Relaxed surfaces of Te3Al5CoO18 (C2/m)

Miller indices refer to the conventional cell with roughly a = 18.9 Å, b = 6.3 Å, c = 8.7 Å, beta = 90.0°. A slab's termination, or an adsorbate's site, needn't be the most stable one. Unless it was free, the lattice is the bulk crystal's, which may come from another functional.

A (100) slab (20 Al, 4 Co, 72 O and 12 Te atoms), relaxed in r2SCAN:
108
Lattice="6.3025 0 0 0 8.7344 0 0 0 32.4557" pbc="T T F"
O 0 0.029 7.149
O 0 2.936 7.065
O 0 5.825 7.07
Al 0 1.452 8.148
Al 0 7.326 8.141
Te 0 4.375 8.231
O 1.958 7.244 8.246
O 4.344 7.244 8.246
O 1.953 1.503 8.252
O 4.35 1.503 8.252
O 1.989 4.409 8.272
O 4.314 4.409 8.272
Co 3.151 2.93 8.44
Al 3.151 5.788 8.537
Te 3.151 8.73 8.464
O 0 0.003 9.572
O 0 2.914 9.55
O 0 5.834 9.558
O 3.151 2.891 10.28
O 3.151 5.858 10.339
O 3.151 8.73 10.326
Al 0 2.92 11.43
Al 0 5.816 11.437
Te 0 0 11.467
O 1.248 1.474 11.509
O 5.054 1.474 11.509
O 1.23 4.366 11.502
O 5.073 4.366 11.502
O 1.249 7.264 11.515
O 5.053 7.264 11.515
Al 3.151 1.439 11.561
Te 3.151 4.367 11.555
Al 3.151 7.291 11.598
O 3.151 0.004 12.748
O 3.151 2.89 12.75
O 3.151 5.834 12.784
O 0 2.902 13.41
O 0 5.829 13.397
O 0 8.73 13.417
Al 0 1.436 14.628
Te 0 4.375 14.638
Al 0 7.281 14.62
Te 3.151 0.001 14.686
O 1.916 1.464 14.661
O 4.386 1.464 14.661
Al 3.151 2.923 14.693
O 1.938 4.344 14.663
O 4.364 4.344 14.663
Co 3.151 5.81 14.683
O 1.915 7.265 14.667
O 4.387 7.265 14.667
O 0 8.726 15.843
O 0 2.891 15.873
O 0 5.842 15.869
O 3.151 0.009 16.612
O 3.151 2.893 16.586
O 3.151 5.845 16.582
Te 0 0 17.77
O 1.236 1.47 17.788
Al 3.151 1.454 17.835
O 5.066 1.47 17.788
Co 0 2.925 17.773
O 1.213 4.391 17.792
Te 3.151 4.36 17.818
O 5.089 4.391 17.792
Al 0 5.812 17.763
O 1.235 7.271 17.794
Al 3.151 7.299 17.827
O 5.067 7.271 17.794
O 3.151 0.005 19.038
O 3.151 5.833 19.046
O 3.151 2.906 19.059
O 0 2.902 19.672
O 0 5.845 19.706
O 0 8.731 19.708
Al 0 1.444 20.858
O 1.902 1.472 20.94
O 4.4 1.472 20.94
Te 0 4.368 20.901
Al 0 7.296 20.895
O 1.903 7.261 20.947
O 4.399 7.261 20.947
Te 3.151 0.001 20.989
Al 3.151 2.919 21.018
O 1.922 4.369 20.954
O 4.381 4.369 20.954
Al 3.151 5.815 21.026
O 0 0.005 22.13
O 0 2.877 22.117
O 0 5.844 22.176
O 3.151 2.901 22.898
O 3.151 5.821 22.905
O 3.151 8.732 22.884
Al 0 2.947 23.918
Te 0 0.006 23.992
Co 0 5.805 24.015
O 1.193 1.491 24.209
O 5.11 1.491 24.209
O 1.163 4.327 24.184
O 5.14 4.327 24.184
Te 3.151 4.36 24.225
O 1.199 7.233 24.204
O 5.104 7.233 24.204
Al 3.151 1.409 24.315
Al 3.151 7.283 24.308
O 3.151 8.707 25.307
O 3.151 2.91 25.386
O 3.151 5.799 25.391

A (310) slab (30 Al, 6 Co, 108 O and 18 Te atoms), relaxed in r2SCAN with the first 72 atoms held:
162
Lattice="8.7344 0 0 0.0001 13.3535 0 0 0 27.1411" pbc="T T F"
O 1.463 3.541 11.104
O 7.264 3.544 11.107
O 4.347 3.557 11.091
O 1.471 7.993 11.106
O 4.388 8.01 11.092
O 7.272 7.997 11.109
O 7.269 12.444 11.102
O 1.466 12.45 11.108
O 4.368 12.46 11.092
O 2.899 1.327 11.595
O 5.834 1.317 11.585
O 8.727 1.332 11.6
O 0.009 5.785 11.602
O 2.893 5.766 11.582
O 5.844 5.765 11.581
O 0 10.234 11.599
O 2.893 10.217 11.583
O 5.841 10.227 11.593
Al 1.435 2.191 12.461
Te 4.376 2.195 12.465
Al 7.282 2.187 12.457
Al 1.453 6.641 12.459
Te 4.358 6.632 12.451
Al 7.3 6.636 12.455
Al 1.436 11.086 12.454
Te 4.368 11.091 12.458
Al 7.299 11.095 12.462
O 8.726 3.042 13.314
O 2.891 3.063 13.335
O 5.842 3.062 13.334
O 0.008 7.496 13.317
O 2.901 7.51 13.331
O 5.836 7.501 13.322
O 0.001 11.947 13.317
O 2.894 11.954 13.323
O 5.842 11.964 13.334
O 1.463 0.831 13.807
O 4.347 0.818 13.824
O 7.264 0.834 13.811
O 1.471 5.284 13.809
O 4.388 5.27 13.825
O 7.272 5.287 13.812
O 1.466 9.737 13.815
O 4.368 9.721 13.824
O 7.269 9.731 13.808
Te 0 4.408 14.684
Co 2.922 4.409 14.684
Al 5.812 4.41 14.686
Te 0 8.86 14.684
Al 2.926 8.86 14.684
Al 5.809 8.859 14.683
Te 0 13.311 14.684
Al 2.923 13.309 14.682
Co 5.813 13.31 14.683
O 4.388 3.548 15.543
O 4.368 7.998 15.543
O 4.347 12.449 15.542
O 1.471 3.531 15.557
O 7.272 3.535 15.56
O 1.466 7.988 15.559
O 7.269 7.982 15.553
O 1.463 12.432 15.555
O 7.264 12.436 15.559
O 2.893 1.304 16.033
O 5.844 1.303 16.032
O 2.893 5.755 16.034
O 5.841 5.765 16.044
O 2.899 10.218 16.046
O 5.834 10.209 16.036
O 0.009 1.323 16.053
O 0 5.772 16.051
O 8.727 10.223 16.051
O 2.949 1.526 7.018
O 5.816 1.565 7.03
O 2.911 6.022 7.029
O 5.78 5.986 7.007
O 2.94 10.431 7.004
O 5.809 10.427 7.014
O 0.014 1.576 7.051
O 8.712 6.025 7.056
O 0.01 10.482 7.06
Al 1.403 2.056 7.965
Al 7.365 2.065 7.971
Al 1.364 6.516 7.974
Al 7.318 6.515 7.959
Te 4.366 6.603 8.048
Al 1.408 10.969 7.959
Te 4.37 11.035 8.032
Al 7.347 10.961 7.968
Te 4.367 2.15 8.052
O 0.004 3.156 8.809
O 2.898 3.183 8.796
O 5.842 3.193 8.806
O 2.892 7.645 8.808
O 5.837 7.63 8.797
O 8.725 7.608 8.809
O 0.006 12.061 8.812
O 2.911 12.081 8.792
O 5.826 12.085 8.792
O 1.495 0.883 9.389
O 4.368 0.859 9.417
O 7.247 0.881 9.382
O 1.482 5.333 9.383
O 4.344 5.305 9.41
O 7.241 5.335 9.381
O 1.493 9.786 9.378
O 4.391 9.757 9.413
O 7.248 9.786 9.387
Al 2.911 4.413 10.248
Co 5.814 4.422 10.232
Te 8.731 4.423 10.22
Te 0.003 8.876 10.22
Co 2.921 8.874 10.233
Te 0.001 13.327 10.22
Al 2.916 13.315 10.249
Al 5.82 13.316 10.247
Al 5.823 8.864 10.251
Al 1.454 2.169 16.9
Te 4.363 2.175 16.909
Al 7.292 2.162 16.901
Al 1.443 6.618 16.891
Te 4.369 6.638 16.921
Al 7.292 6.636 16.908
Al 1.441 11.076 16.914
Te 4.371 11.091 16.923
Al 7.282 11.065 16.897
O 0.002 3.062 17.731
O 0.007 7.512 17.73
O 2.867 7.525 17.745
O 5.859 7.577 17.745
O 2.879 12.024 17.748
O 8.726 11.962 17.727
O 2.887 3.069 17.768
O 5.854 3.075 17.75
O 5.86 11.966 17.766
O 1.446 0.929 18.325
O 4.431 0.889 18.316
O 7.267 0.913 18.342
O 1.461 5.375 18.342
O 4.37 5.365 18.326
O 7.273 5.382 18.344
O 1.47 9.819 18.339
O 4.302 9.8 18.322
O 7.287 9.828 18.322
Te 0.001 4.341 19.109
Al 2.945 8.732 19.129
Co 5.778 8.835 19.106
Te 8.726 8.781 19.124
Te 0.009 13.229 19.124
Al 5.789 13.18 19.138
Co 2.958 13.287 19.106
Al 2.975 4.266 19.177
Al 5.764 4.275 19.17
O 4.384 8.212 20.04
O 1.435 3.732 20.133
O 7.298 3.726 20.124
O 4.373 3.797 20.086
O 7.232 8.111 20.082
O 1.447 8.152 20.122
O 1.503 12.56 20.081
O 7.29 12.605 20.128
O 4.347 12.671 20.05
